Relaxed structures from a DFT study of interstitial O in amorphous In-Ga-Zn oxide (In:Ga:Zn = 1:3:6)

They can include metastable forms and reference structures, such as a clean host or a free molecule. Learned potentials proposed many of the starting structures, and made any amorphous part.

A periodic cell (Ga21In7O85Zn42, charge -2), relaxed in HSE06:
155
Lattice="12.4726 0 0 0 12.4726 0 0 0 12.4726" pbc="T T T"
O 7.043 8.62 0.038
O 4.15 8.803 0.011
Zn 1.89 2.02 0.093
O 5.89 6.035 0.078
O 11.925 5.689 0.163
O 2.662 5.833 0.163
O 5.681 11.495 0.201
Zn 9.603 11.894 0.34
O 8.154 0.802 0.52
Ga 10.016 6.26 0.509
Zn 12.068 8.879 0.533
Ga 2.481 9.346 0.497
Ga 8.798 8.946 0.701
O 11.664 10.815 0.661
O 3.485 0.917 0.79
O 11.002 2.458 1.01
O 7.379 3.739 1.338
O 4.707 3.66 1.422
In 8.994 2.536 1.455
Zn 11.981 0.694 1.568
O 1.469 3.288 1.638
Zn 2.965 4.639 1.592
Zn 6.906 12.254 1.583
O 8.604 7.245 1.667
Zn 6.56 7.327 1.66
In 11.995 4.292 1.78
O 9.989 4.923 1.812
Ga 4.353 1.948 2.03
O 9.125 10.117 2.052
Zn 2.299 11.609 2.108
O 10.286 0.03 2.224
O 2.033 9.639 2.252
O 11.562 8.764 2.366
Ga 10.933 10.545 2.4
O 5.973 1.284 2.495
Ga 6.115 4.321 2.52
O 0.991 0.38 2.716
O 5.316 8.511 2.688
O 0.404 6.013 2.929
O 6.769 11.084 3.043
O 6.36 5.99 3.127
Zn 9.007 6.005 3.159
O 3.482 5.091 3.39
Ga 5.228 10.178 3.374
O 3.816 11.352 3.372
Ga 11.986 7.509 3.538
O 3.385 1.991 3.618
In 1.18 2.236 3.559
O 8.544 1.868 3.736
O 11.752 3.349 3.691
Zn 8.145 9.928 3.735
Zn 4.766 6.952 3.773
Ga 6.697 1.834 4.094
Zn 1.958 6.003 4.082
O 5.962 3.538 4.244
Zn 2.24 9.168 4.157
O 11.095 10.955 4.16
In 9.841 0.143 4.306
O 10.579 6.652 4.379
O 8.54 4.712 4.506
Zn 3.931 0.342 4.592
Zn 3.975 3.646 4.553
O 3.105 7.469 4.578
Zn 9.655 3.142 4.829
Zn 11.669 5.005 4.805
O 7.942 8.402 4.829
O 0.448 8.381 4.873
O 5.581 10.058 5.275
O 8.448 11.377 5.325
O 5.79 0.891 5.39
Zn 12.019 10.011 5.494
O 1.148 2.12 5.569
In 7.003 5.416 5.585
O 0.841 5.535 5.718
O 5.653 6.976 5.721
Zn 9.559 7.701 5.652
Zn 6.644 11.68 5.843
O 10.463 1.174 5.939
Ga 6.491 8.605 6.08
O 2.552 9.519 6.119
O 3.437 3.915 6.324
O 10.718 4.01 6.253
Zn 11.919 2.517 6.431
O 3.241 12.384 6.377
Zn 3.743 7.549 6.453
O 10.538 9.15 6.541
Zn 1.367 0.45 6.552
Zn 0.982 7.425 6.553
Zn 4.143 10.479 6.639
O 0.256 11.279 6.795
Zn 9.008 10.365 6.856
Ga 1.928 4.689 6.96
O 8.672 6.502 6.994
Zn 4.691 0.784 7.284
O 6.569 4.497 7.347
Zn 9.748 5.022 7.504
O 2.532 6.42 7.52
O 4.832 8.755 7.539
O 7.606 9.149 7.478
Zn 11.196 12.452 7.451
Zn 4.846 3.76 7.554
Zn 1.557 10.107 7.673
O 5.684 11.599 7.652
O 0.005 1.361 7.873
O 0.322 8.498 8.031
Ga 11.149 9.357 8.343
Ga 8.266 7.694 8.409
O 10.111 11.098 8.372
O 4.81 2.106 8.518
O 1.198 3.963 8.455
O 9.853 8.245 9.139
Zn 6.303 5.216 9.161
O 10.248 4.728 9.275
Ga 4.354 8.764 9.291
O 2.633 9.639 9.317
Zn 2.859 5.822 9.412
In 1.102 1.979 9.504
O 4.401 4.527 9.543
O 7.054 6.956 9.52
Ga 5.967 11.584 9.464
Zn 12.207 4.736 9.64
O 1.244 12.344 9.752
Zn 1.04 8.393 9.933
O 7.472 0.015 9.967
O 3.973 7.231 10.131
Zn 9.216 11.667 10.061
Ga 4.367 2.751 10.156
O 0.987 6.28 10.167
O 11.956 9.764 10.183
O 5.624 9.862 10.173
Zn 2.753 11.326 10.339
O 4.414 12.307 10.264
O 7.192 4.003 10.427
O 12.186 3.049 10.625
Ga 9.015 4.319 10.577
O 2.701 2.402 10.817
Zn 10.208 9.064 10.816
O 10.579 0.195 11.115
Zn 7.594 1.583 11.164
In 0.056 11.58 11.307
O 9.304 2.692 11.406
Zn 7.268 6.864 11.419
O 5.573 2.075 11.495
Ga 11.098 1.97 11.608
O 8.926 5.835 11.597
O 9.036 10.35 11.685
Ga 4.722 0.439 11.961
Ga 1.04 6.34 12.022
Zn 4.219 6.837 12
Ga 5.66 9.763 12.047
O 1.176 8.234 12.127
Zn 6.296 4.097 12.204
O 2.083 10.972 12.201
O 0.3 0.992 12.276
O 10.349 8.06 12.443
